Relaxed structures: Fm-3m Rh2P(100) on F-43m CdS(100)

5 cells of Rh2P(100) on 4 of CdS(100), with [031] along [01-1]; the film is strained by −4.6% and −4.6% in the plane and +2.2% along its normal. The learned potential PET-MAD placed the film on the substrate, for up to three pairs of terminations. DFT then relaxed up to 6 Å on each side of the interface, with the rest of the substrate held and the rest of the film rigid, and the same atoms of each slab alone.

The interface (32 Cd, 25 P, 50 Rh and 32 S atoms), relaxed in r2SCAN+rVV10:
139
Lattice="0 8.2902 0 -8.2902 0 0 0 0 50.4" pbc="T T F"
Cd -4.143 4.137 7.496
Cd -8.288 8.282 7.496
S -6.468 4.144 7.7
S -1.817 4.143 7.697
S -5.963 8.288 7.697
S -2.323 8.289 7.7
Cd -6.217 2.069 9.188
Cd -2.072 2.071 9.19
Cd -6.217 6.216 9.19
Cd -2.072 6.214 9.188
S -4.145 2.085 10.672
S 0.001 2.061 10.673
S -4.144 6.206 10.673
S 0 6.23 10.672
Cd -4.145 0 12.122
Cd 0 0 12.122
Cd -4.145 4.145 12.122
Cd 0 4.145 12.122
S -6.218 0 13.588
S -2.072 0 13.588
S -6.218 4.145 13.588
S -2.072 4.145 13.588
Cd -6.218 2.072 15.053
Cd -2.072 2.072 15.053
Cd -6.218 6.218 15.053
Cd -2.072 6.218 15.053
S -4.145 2.072 16.519
S 0 2.072 16.519
S -4.145 6.218 16.519
S 0 6.218 16.519
Cd -4.145 0 17.984
Cd 0 0 17.984
Cd -4.145 4.145 17.984
Cd 0 4.145 17.984
S -6.218 0 19.45
S -2.072 0 19.45
S -6.218 4.145 19.45
S -2.072 4.145 19.45
Cd -6.218 2.072 20.915
Cd -2.072 2.072 20.915
Cd -6.218 6.218 20.915
Cd -2.072 6.218 20.915
S -4.145 2.072 22.381
S 0 2.072 22.381
S -4.145 6.218 22.381
S 0 6.218 22.381
Cd -4.145 0 23.846
Cd 0 0 23.846
Cd -4.145 4.145 23.846
Cd 0 4.145 23.846
S -2.082 0.267 25.288
S -2.055 3.94 25.286
S -6.234 4.34 25.283
S -6.207 8.011 25.289
Cd -6.181 2.031 26.135
Cd -2.126 6.251 26.139
Cd -2.375 0.524 27.925
Cd -1.72 3.664 27.883
Cd -6.553 4.635 27.868
Cd -5.892 7.777 27.932
S -7.977 2.031 28.084
S -4.393 2.02 28.091
S -3.907 6.223 28.095
S -0.316 6.227 28.081
Rh -4.148 4.119 28.956
Rh -8.289 8.271 29.054
Rh -0.815 5.847 30.347
Rh -4.568 1.882 30.439
Rh -7.479 2.389 30.351
Rh -3.726 6.347 30.441
Rh -1.988 3.14 30.493
Rh -6.306 5.086 30.495
Rh -2.152 0.273 30.603
Rh -6.146 7.954 30.61
P -0.805 1.642 31.746
P -5.801 3.283 31.695
P -2.492 4.943 31.692
P -7.487 6.579 31.75
P -4.148 8.259 31.728
Rh -7.447 2.459 33.149
Rh -4.145 4.111 33.09
Rh -0.846 5.762 33.148
Rh -0.001 8.256 33.119
Rh -2.486 0.784 33.243
Rh -4.963 1.626 33.167
Rh -1.664 3.272 33.213
Rh -6.628 4.95 33.215
Rh -3.33 6.597 33.167
Rh -5.806 7.438 33.245
P -6.645 0.801 34.598
P -3.336 2.467 34.597
P -0.001 4.111 34.597
P -4.955 5.754 34.597
P -1.647 7.421 34.597
Rh -2.488 0.795 36.004
Rh -4.975 1.624 36.004
Rh -7.462 2.453 36.004
Rh -1.659 3.282 36.004
Rh -4.146 4.111 36.004
Rh -6.633 4.94 36.004
Rh -0.83 5.769 36.004
Rh -3.317 6.598 36.004
Rh -5.804 7.427 36.004
Rh -0.001 8.256 36.004
P -0.83 1.624 37.409
P -5.804 3.282 37.409
P -2.488 4.94 37.409
P -7.462 6.598 37.409
P -4.146 8.256 37.409
Rh -2.489 0.793 38.798
Rh -4.975 1.623 38.797
Rh -7.463 2.452 38.798
Rh -1.659 3.281 38.797
Rh -4.147 4.11 38.798
Rh -6.633 4.939 38.797
Rh -0.831 5.768 38.798
Rh -3.317 6.597 38.797
Rh -5.805 7.426 38.798
Rh -0.001 8.255 38.797
P -6.633 0.794 40.224
P -3.317 2.452 40.224
P -0.001 4.111 40.224
P -4.975 5.769 40.224
P -1.659 7.426 40.224
Rh -2.488 0.794 41.627
Rh -4.975 1.623 41.626
Rh -7.462 2.452 41.627
Rh -1.659 3.281 41.626
Rh -4.146 4.11 41.627
Rh -6.633 4.939 41.626
Rh -0.83 5.768 41.627
Rh -3.317 6.597 41.626
Rh -5.804 7.426 41.627
Rh -0.001 8.255 41.626
P -0.83 1.622 42.958
P -5.804 3.28 42.958
P -2.488 4.939 42.958
P -7.462 6.596 42.958
P -4.146 8.255 42.958

The strained slab of Fm-3m Rh2P(100) alone (25 P and 50 Rh atoms), relaxed in r2SCAN+rVV10:
75
Lattice="0 8.2902 0 -8.2902 0 0 0 0 26.88" pbc="T T F"
Rh -4.151 4.109 6.442
Rh -2.556 0.413 7.78
Rh -4.686 2.035 7.763
Rh -7.527 2.654 7.819
Rh -2.136 3.135 7.835
Rh -6.158 5.078 7.838
Rh -0.76 5.551 7.821
Rh -3.6 6.181 7.77
Rh -5.739 7.807 7.779
Rh -0.004 8.248 7.808
P -0.872 1.636 9.012
P -7.419 6.576 9.014
P -5.822 3.298 9.149
P -2.467 4.912 9.151
P -4.145 8.245 9.192
Rh -2.468 0.792 10.545
Rh -7.474 2.444 10.547
Rh -4.144 4.104 10.525
Rh -0.814 5.765 10.548
Rh -5.822 7.415 10.546
Rh 0 8.25 10.529
Rh -4.97 1.62 10.558
Rh -1.658 3.266 10.567
Rh -6.63 4.942 10.569
Rh -3.319 6.588 10.562
P -6.64 0.785 11.953
P -3.317 2.45 11.965
P -8.289 4.104 11.964
P -4.972 5.757 11.966
P -1.649 7.424 11.954
Rh -2.486 0.788 13.361
Rh -4.973 1.617 13.361
Rh -7.46 2.446 13.361
Rh -1.657 3.275 13.361
Rh -4.144 4.104 13.361
Rh -6.631 4.933 13.361
Rh -0.828 5.762 13.361
Rh -3.315 6.591 13.361
Rh -5.802 7.42 13.361
Rh -8.289 8.249 13.361
P -0.828 1.617 14.766
P -5.802 3.275 14.766
P -2.486 4.933 14.766
P -7.46 6.591 14.766
P -4.144 8.249 14.766
Rh -2.487 0.787 16.155
Rh -4.973 1.616 16.153
Rh -7.461 2.445 16.155
Rh -1.657 3.274 16.153
Rh -4.145 4.103 16.155
Rh -6.631 4.932 16.153
Rh -0.829 5.761 16.155
Rh -3.315 6.59 16.153
Rh -5.803 7.419 16.155
Rh -8.289 8.248 16.153
P -6.631 0.788 17.581
P -3.315 2.446 17.581
P -8.289 4.104 17.581
P -4.973 5.762 17.581
P -1.657 7.42 17.581
Rh -2.486 0.788 18.983
Rh -4.973 1.617 18.982
Rh -7.46 2.446 18.983
Rh -1.657 3.275 18.982
Rh -4.144 4.104 18.983
Rh -6.631 4.933 18.982
Rh -0.828 5.762 18.983
Rh -3.315 6.59 18.982
Rh -5.802 7.42 18.983
Rh 0.001 8.249 18.982
P -0.828 1.616 20.314
P -5.802 3.274 20.314
P -2.486 4.932 20.314
P -7.46 6.59 20.314
P -4.144 8.248 20.314

The interface (32 Cd, 25 P, 50 Rh and 32 S atoms), relaxed in r2SCAN+rVV10:
139
Lattice="0 8.2902 0 -8.2902 0 0 0 0 50.4" pbc="T T F"
S -6.318 4.136 6.665
S -2.173 8.281 6.665
Cd -2.044 1.603 8.412
Cd -6.193 2.537 8.424
Cd -6.189 5.748 8.412
Cd -2.048 6.682 8.424
S -8.282 2.068 9.827
S -4.129 2.076 9.823
S -8.274 6.221 9.823
S -4.137 6.213 9.827
Cd -4.167 0.001 11.295
Cd -4.126 4.144 11.3
Cd -0.021 4.146 11.295
Cd -8.271 8.289 11.3
S -6.218 0 12.753
S -2.072 0 12.753
S -6.218 4.145 12.753
S -2.072 4.145 12.753
Cd -6.218 2.072 14.219
Cd -2.072 2.072 14.219
Cd -6.218 6.218 14.219
Cd -2.072 6.218 14.219
S -4.145 2.072 15.684
S 0 2.072 15.684
S -4.145 6.218 15.684
S 0 6.218 15.684
Cd -4.145 0 17.15
Cd 0 0 17.15
Cd -4.145 4.145 17.15
Cd 0 4.145 17.15
S -6.218 0 18.615
S -2.072 0 18.615
S -6.218 4.145 18.615
S -2.072 4.145 18.615
Cd -6.218 2.072 20.081
Cd -2.072 2.072 20.081
Cd -6.218 6.218 20.081
Cd -2.072 6.218 20.081
S -4.145 2.072 21.546
S 0 2.072 21.546
S -4.145 6.218 21.546
S 0 6.218 21.546
Cd -4.145 0 23.012
Cd 0 0 23.012
Cd -4.145 4.145 23.012
Cd 0 4.145 23.012
S -6.218 0 24.477
S -2.072 0 24.477
S -6.218 4.145 24.477
S -2.072 4.145 24.477
Cd -6.156 2.03 25.947
Cd -2.097 2.105 25.925
Cd -2.051 6.185 25.925
Cd -6.283 6.26 25.947
S -8.276 2.276 27.344
S -4.163 6.012 27.344
S -4.097 1.84 27.438
S -0.052 6.45 27.438
Cd -4.765 3.932 28.757
Cd -7.678 4.357 28.757
Cd -0.591 0.372 28.905
Cd -3.56 7.917 28.904
S -6.221 8.287 29.619
S -2.077 4.141 29.937
Rh -1.182 2.424 31.108
Rh -6.222 4.141 31.149
Rh -2.972 5.859 31.108
Rh -6.975 1.663 31.23
Rh -3.727 3.28 31.229
Rh -0.427 5.003 31.229
Rh -5.469 6.619 31.231
Rh -2.076 8.287 31.205
Rh -4.573 0.772 31.284
Rh -7.871 7.51 31.283
P -7.872 3.328 32.542
P -4.572 4.954 32.542
P -2.882 1.639 32.562
P -1.272 6.643 32.562
P -6.222 8.286 32.682
Rh -4.548 0.825 34.044
Rh -7.05 1.671 34.026
Rh -1.24 2.485 33.966
Rh -3.735 3.305 34.01
Rh -6.222 4.141 33.998
Rh -0.419 4.977 34.01
Rh -2.915 5.797 33.965
Rh -5.395 6.611 34.026
Rh -7.897 7.457 34.044
Rh -2.077 8.286 34.028
P -0.424 0.836 35.426
P -5.391 2.491 35.428
P -2.077 4.141 35.405
P -7.054 5.791 35.428
P -3.731 7.446 35.426
Rh -4.564 0.825 36.825
Rh -7.051 1.654 36.825
Rh -1.248 2.483 36.825
Rh -3.735 3.312 36.825
Rh -6.222 4.141 36.825
Rh -0.419 4.97 36.825
Rh -2.906 5.799 36.825
Rh -5.393 6.628 36.825
Rh -7.88 7.457 36.825
Rh -2.077 8.286 36.825
P -2.906 1.654 38.23
P -7.88 3.312 38.23
P -4.564 4.97 38.23
P -1.248 6.628 38.23
P -6.222 8.286 38.23
Rh -4.565 0.824 39.618
Rh -7.051 1.653 39.617
Rh -1.249 2.482 39.618
Rh -3.735 3.311 39.617
Rh -6.223 4.14 39.618
Rh -0.419 4.969 39.617
Rh -2.907 5.798 39.618
Rh -5.393 6.627 39.617
Rh -7.881 7.456 39.618
Rh -2.077 8.285 39.617
P -0.419 0.825 41.044
P -5.393 2.483 41.044
P -2.077 4.141 41.044
P -7.051 5.799 41.044
P -3.735 7.457 41.044
Rh -4.564 0.825 42.447
Rh -7.052 1.653 42.446
Rh -1.248 2.483 42.447
Rh -3.736 3.311 42.446
Rh -6.222 4.141 42.447
Rh -0.419 4.97 42.446
Rh -2.906 5.799 42.447
Rh -5.394 6.628 42.446
Rh -7.88 7.457 42.447
Rh -2.078 8.286 42.446
P -2.906 1.653 43.778
P -7.88 3.311 43.778
P -4.564 4.969 43.778
P -1.248 6.627 43.778
P -6.222 8.285 43.778
